Relaxed point defects in SnHf3As4O18 (Cm)

Each is one defect in a periodic cell, named by the atoms that it adds and removes. Nearby atoms may have rearranged, and its site needn't be the most stable one. Unless it was free, the lattice is the bulk crystal's, which may come from another functional.

One O vacancy (As12Hf9O53Sn3), relaxed in r2SCAN:
77
Lattice="-6.9507 0 7.6017 -13.9094 0 -0.0021 20.864 -10.2173 0.0031" pbc="T T T"
O 10.677 -10.191 0.189
O 3.722 -6.799 0.186
O -3.196 -3.356 0.194
As 8.994 -10.165 0.341
As 2.041 -6.77 0.301
As -4.875 -3.358 0.33
O 13.205 -10.209 0.935
O 6.256 -6.72 0.936
O -0.668 -3.434 0.938
Hf 15.485 -10.17 1.036
Hf 1.624 -3.37 1.044
O 15.426 -8.138 1.11
Hf 8.465 -6.751 1.093
O 1.544 -5.41 1.131
O 8.504 -4.705 1.149
O -5.387 -1.983 1.136
O 1.505 -1.323 1.121
O 8.476 -8.812 1.153
O 12.622 -6.849 1.243
O -8.203 -3.301 1.187
O 5.637 -10.034 1.329
O 16.868 -10.141 2.592
As 5.678 -6.943 2.611
O 9.906 -6.784 2.586
As -1.143 -3.494 2.563
O 2.976 -3.358 2.579
As -8.143 -0.01 2.573
Sn -8.969 -3.445 3.049
O 14.369 -10.151 3.076
O 11.86 -8.917 3.106
Sn -2.066 -6.861 3.096
O 7.422 -6.747 3.07
O 4.995 -5.443 3.069
O -1.967 -4.807 3.114
O 0.471 -3.379 3.1
O -2.06 -2.196 3.079
O -8.915 -1.363 3.123
Sn -16.003 -0.218 3.106
O 6.416 -10.111 4.431
O -12.027 -1.31 4.434
Hf 15.902 -10.146 4.495
O 8.892 -8.819 4.479
O 1.99 -8.096 4.482
O -0.491 -6.84 4.477
Hf 8.963 -6.75 4.454
O 1.921 -5.403 4.475
O -4.956 -4.687 4.485
O -7.436 -3.374 4.485
Hf 2.065 -3.36 4.487
O -5.031 -1.979 4.479
O 3.992 -10.189 4.937
As 8.077 -10.162 4.944
O -2.953 -6.812 4.961
As 1.149 -6.766 4.982
O -9.88 -3.357 4.952
As -5.79 -3.358 4.975
O 1.384 -10.144 6.391
O -5.595 -6.754 6.371
O -12.495 -3.338 6.388
O -15.438 -1.993 6.429
Hf 5.356 -10.165 6.545
O -1.486 -8.829 6.519
O 5.387 -8.131 6.474
O -8.482 -5.417 6.532
O -1.521 -4.718 6.454
Hf -8.52 -3.383 6.521
O 7.617 -10.177 6.588
Hf -1.571 -6.766 6.561
O 0.694 -6.76 6.618
O -6.245 -3.36 6.617
O -8.423 -1.326 6.625
As 4.884 -6.781 7.34
As -2.01 -3.353 7.283
O 10.202 -10.178 7.429
As 11.884 -10.156 7.366
O 3.21 -6.766 7.43
O -3.695 -3.355 7.405
